Relaxed structures: F-43m InP(111)B on R-3m Bi2GeTe4(0001)

4 cells of InP(111)B on 4 of Bi2GeTe4(0001), with [1-10] along [1-210]; the film is strained by +4.1% and +4.1% in the plane and −2.3% along its normal. The learned potential PET-MAD placed the film on the substrate, for up to three pairs of terminations. DFT then relaxed up to 6 Å on each side of the interface, with the rest of the substrate held and the rest of the film rigid, and the same atoms of each slab alone.

The interface (16 Bi, 8 Ge, 28 In, 28 P and 32 Te atoms), relaxed in r2SCAN+rVV10:
112
Lattice="8.6652 0 0 -4.3326 7.5043 0 0 0 61.44" pbc="T T F"
Te 2.169 1.252 6.604
Te 6.502 1.252 6.604
Te 0.003 5.005 6.604
Te 4.336 5.005 6.604
Bi 0.006 0.002 8.346
Bi 4.338 0.002 8.346
Bi -2.161 3.754 8.346
Bi 2.172 3.754 8.346
Te 0.002 2.503 10.454
Te 4.335 2.503 10.454
Te -2.164 6.255 10.454
Te 2.168 6.255 10.454
Ge 2.166 1.251 12.091
Ge 6.499 1.251 12.091
Ge 0 5.003 12.091
Ge 4.333 5.003 12.091
Te 0 0 13.738
Te 4.333 0 13.738
Te -2.166 3.752 13.738
Te 2.166 3.752 13.738
Bi 0 2.501 15.831
Bi 4.333 2.501 15.831
Bi -2.166 6.254 15.831
Bi 2.166 6.254 15.831
Te 2.166 1.251 17.577
Te 6.499 1.251 17.577
Te 0 5.003 17.577
Te 4.333 5.003 17.577
Te 0 0 20.698
Te 4.333 0 20.698
Te -2.166 3.752 20.698
Te 2.166 3.752 20.698
Bi 0 2.501 22.444
Bi 4.333 2.501 22.444
Bi -2.166 6.254 22.444
Bi 2.166 6.254 22.444
Te 2.166 1.251 24.537
Te 6.499 1.251 24.537
Te 0 5.003 24.537
Te 4.333 5.003 24.537
Ge 0 0 26.184
Ge 4.333 0 26.184
Ge -2.166 3.752 26.184
Ge 2.166 3.752 26.184
Te -0.016 2.474 27.85
Te 4.331 2.506 27.825
Te -2.181 6.265 27.838
Te 2.184 6.285 27.85
Bi -0.006 5.004 29.534
Bi 6.518 1.234 30.047
Bi 2.11 1.227 30.06
Bi 4.321 5.057 30.056
Te -2.058 3.817 31.736
Te -0.004 7.382 31.746
Te 2.068 3.806 31.752
Te 8.657 0.001 31.875
In 4.347 2.496 32.923
P -2.162 6.291 34.543
P 2.163 6.289 34.547
P 0.002 2.544 34.55
P 4.338 2.537 35.331
In -0.002 5.042 35.426
In 2.003 1.193 35.521
In 6.669 1.191 35.52
In 4.334 5.229 35.515
P 0.009 5.038 38.031
P 2.16 1.277 38.092
P 6.524 1.276 38.093
P 4.342 5.055 38.089
In 0.011 0.034 38.831
In 4.343 0.034 38.831
In -2.156 3.786 38.831
In 2.177 3.786 38.831
P 0.01 0.035 41.384
P 4.343 0.035 41.384
P -2.156 3.787 41.384
P 2.177 3.787 41.384
In 0.011 2.536 42.151
In 4.343 2.536 42.151
In -2.156 6.288 42.151
In 2.177 6.288 42.151
P 0.011 2.536 44.704
P 4.343 2.536 44.704
P -2.156 6.289 44.704
P 2.177 6.289 44.704
In 2.177 1.285 45.471
In 6.51 1.285 45.471
In 0.011 5.037 45.471
In 4.343 5.037 45.471
P 2.177 1.286 48.024
P 6.509 1.286 48.024
P 0.01 5.038 48.024
P 4.343 5.038 48.024
In 0.011 0.034 48.791
In 4.343 0.034 48.791
In -2.156 3.786 48.791
In 2.177 3.786 48.791
P 0.013 0.027 51.347
P 4.348 0.032 51.343
P -2.155 3.787 51.347
P 2.186 3.788 51.347
In 0.016 2.534 52.067
In 4.349 2.551 52.133
In -2.166 6.279 52.137
In 2.196 6.278 52.137
P 0.015 2.533 54.675
P 4.351 2.736 54.727
P -2.324 6.186 54.733
P 2.364 6.18 54.731
In 2.341 1.196 54.813
In 6.354 1.188 54.812
In 0.019 5.216 54.813

The strained slab of F-43m InP(111)B alone (28 In and 28 P atoms), relaxed in r2SCAN+rVV10:
56
Lattice="8.6652 0 0 -4.3326 7.5043 0 0 0 34.56" pbc="T T F"
In 2.156 3.803 6.652
P -2.161 6.297 7.619
P 0.142 2.625 7.877
P 4.183 2.634 7.867
P 2.171 6.138 7.875
In 6.494 1.299 8.297
In 2.167 1.102 8.723
In -0.162 5.144 8.728
In 4.502 5.146 8.722
P 6.503 1.294 10.989
P 2.174 1.289 11.256
P 0.004 5.047 11.26
P 4.343 5.046 11.255
In 0.008 0.041 11.945
In 4.341 0.041 11.945
In -2.158 3.793 11.945
In 2.175 3.793 11.945
P 0.008 0.042 14.498
P 4.341 0.042 14.498
P -2.158 3.794 14.498
P 2.174 3.794 14.498
In 0.008 2.543 15.265
In 4.341 2.543 15.265
In -2.158 6.295 15.265
In 2.175 6.295 15.265
P 0.008 2.543 17.818
P 4.341 2.543 17.818
P -2.158 6.296 17.818
P 2.174 6.296 17.818
In 2.175 1.292 18.585
In 6.507 1.292 18.585
In 0.008 5.044 18.585
In 4.341 5.044 18.585
P 2.174 1.293 21.138
P 6.507 1.293 21.138
P 0.008 5.045 21.138
P 4.341 5.045 21.138
In 0.008 0.041 21.905
In 4.341 0.041 21.905
In -2.158 3.793 21.905
In 2.175 3.793 21.905
P 0.011 0.034 24.462
P 4.346 0.039 24.457
P -2.157 3.794 24.462
P 2.183 3.795 24.461
In 0.013 2.541 25.181
In 4.347 2.558 25.248
In -2.168 6.286 25.252
In 2.193 6.285 25.251
P 0.012 2.54 27.789
P 4.348 2.743 27.841
P -2.327 6.193 27.847
P 2.361 6.187 27.845
In 2.338 1.203 27.927
In 6.352 1.195 27.927
In 0.017 5.223 27.927

The interface (16 Bi, 8 Ge, 28 In, 28 P and 32 Te atoms), relaxed in r2SCAN+rVV10:
112
Lattice="8.6652 0 0 -4.3326 7.5043 0 0 0 64" pbc="T T F"
Te 2.169 1.252 6.787
Te 6.502 1.252 6.787
Te 0.003 5.005 6.787
Te 4.336 5.005 6.787
Bi 0.006 0.002 8.529
Bi 4.338 0.002 8.529
Bi -2.161 3.754 8.529
Bi 2.172 3.754 8.529
Te 0.002 2.503 10.637
Te 4.335 2.503 10.637
Te -2.164 6.255 10.637
Te 2.168 6.255 10.637
Ge 2.166 1.251 12.274
Ge 6.499 1.251 12.274
Ge 0 5.003 12.274
Ge 4.333 5.003 12.274
Te 0 0 13.921
Te 4.333 0 13.921
Te -2.166 3.752 13.921
Te 2.166 3.752 13.921
Bi 0 2.501 16.014
Bi 4.333 2.501 16.014
Bi -2.166 6.254 16.014
Bi 2.166 6.254 16.014
Te 2.166 1.251 17.76
Te 6.499 1.251 17.76
Te 0 5.003 17.76
Te 4.333 5.003 17.76
Te 0 0 20.881
Te 4.333 0 20.881
Te -2.166 3.752 20.881
Te 2.166 3.752 20.881
Bi 0 2.501 22.627
Bi 4.333 2.501 22.627
Bi -2.166 6.254 22.627
Bi 2.166 6.254 22.627
Te 2.166 1.251 24.719
Te 6.499 1.251 24.719
Te 0 5.003 24.719
Te 4.333 5.003 24.719
Ge 0 0 26.366
Ge 4.333 0 26.366
Ge -2.166 3.752 26.366
Ge 2.166 3.752 26.366
Te 0.01 2.496 28.003
Te 4.346 2.518 28.023
Te -2.173 6.234 28.023
Te 2.197 6.237 28.034
Bi 2.157 1.256 30.099
Bi 6.497 1.265 30.12
Bi -0.014 4.997 30.12
Bi 4.319 5.01 30.14
Te 0.007 7.5 31.847
Te 0.015 0.036 31.863
Te -2.131 3.731 31.877
Te 2.141 3.721 31.863
P 4.335 2.448 34.647
P -2.113 6.288 34.647
P 2.106 6.295 34.656
In 4.326 0.01 35.656
In 2.626 4.026 35.654
In 6.034 4.027 35.661
In 4.331 6.98 35.655
P -0.009 0.048 38.159
P 4.323 0.013 38.215
P -2.141 3.745 38.164
P 2.127 3.746 38.159
In 2.175 1.253 38.938
In 6.472 1.251 38.938
In -0.007 5.037 38.938
In 4.325 5.014 38.94
P 2.15 1.267 41.498
P 6.482 1.267 41.498
P -0.017 5.019 41.498
P 4.316 5.019 41.498
In -0.016 2.517 42.265
In 4.317 2.517 42.265
In -2.182 6.269 42.265
In 2.15 6.269 42.265
P -0.017 2.518 44.818
P 4.316 2.518 44.818
P -2.183 6.27 44.818
P 2.15 6.27 44.818
In 4.317 0.016 45.585
In 8.649 0.016 45.585
In 2.15 3.768 45.585
In 6.483 3.768 45.585
P 4.316 0.016 48.138
P 8.648 0.016 48.138
P 2.15 3.768 48.138
P 6.482 3.768 48.138
In 2.15 1.267 48.905
In 6.483 1.267 48.905
In -0.016 5.019 48.905
In 4.317 5.019 48.905
P 2.15 1.267 51.458
P 6.482 1.267 51.458
P -0.017 5.019 51.458
P 4.316 5.019 51.458
In 4.315 2.514 52.126
In -2.176 6.269 52.128
In 2.141 6.269 52.125
In -0.018 2.518 52.481
P 4.315 2.497 54.67
P -2.146 6.289 54.675
P 2.121 6.294 54.666
In 4.321 0.028 54.856
P -0.013 2.518 55.2
In 2.381 3.911 55.709
In 6.25 3.905 55.713
In 4.321 7.249 55.711
P 4.315 5.023 57.205

The strained slab of F-43m InP(111)B alone (28 In and 28 P atoms), relaxed in r2SCAN+rVV10:
56
Lattice="8.6652 0 0 -4.3326 7.5043 0 0 0 35.84" pbc="T T F"
P 4.326 2.46 6.644
P -2.127 6.293 6.645
P 2.106 6.297 6.644
In 4.322 0.014 7.649
In 2.64 4.044 7.66
In 6.008 4.044 7.664
In 4.323 6.962 7.662
P 4.32 0.016 10.211
P -0.012 0.053 10.158
P -2.144 3.748 10.16
P 2.122 3.749 10.158
In 2.174 1.255 10.932
In 6.467 1.254 10.932
In -0.011 5.041 10.932
In 4.322 5.017 10.938
P 2.152 1.268 13.494
P 6.484 1.268 13.494
P -0.014 5.02 13.494
P 4.318 5.02 13.494
In -0.014 2.519 14.261
In 4.319 2.519 14.261
In -2.18 6.271 14.261
In 2.153 6.271 14.261
P -0.014 2.519 16.814
P 4.318 2.519 16.814
P -2.181 6.271 16.814
P 2.152 6.271 16.814
In 4.319 0.017 17.581
In 8.652 0.017 17.581
In 2.153 3.769 17.581
In 6.485 3.769 17.581
P 4.318 0.018 20.134
P 8.651 0.018 20.134
P 2.152 3.77 20.134
P 6.484 3.77 20.134
In 2.153 1.268 20.901
In 6.485 1.268 20.901
In -0.014 5.02 20.901
In 4.319 5.02 20.901
P 2.152 1.268 23.454
P 6.484 1.268 23.454
P -0.014 5.02 23.454
P 4.318 5.02 23.454
In 4.317 2.516 24.122
In -2.173 6.271 24.124
In 2.144 6.27 24.121
In -0.016 2.52 24.477
P 4.318 2.498 26.666
P -2.143 6.291 26.671
P 2.123 6.296 26.663
In 4.323 0.029 26.852
P -0.01 2.519 27.197
In 2.383 3.913 27.705
In 6.252 3.906 27.709
In 4.323 7.25 27.707
P 4.318 5.024 29.201
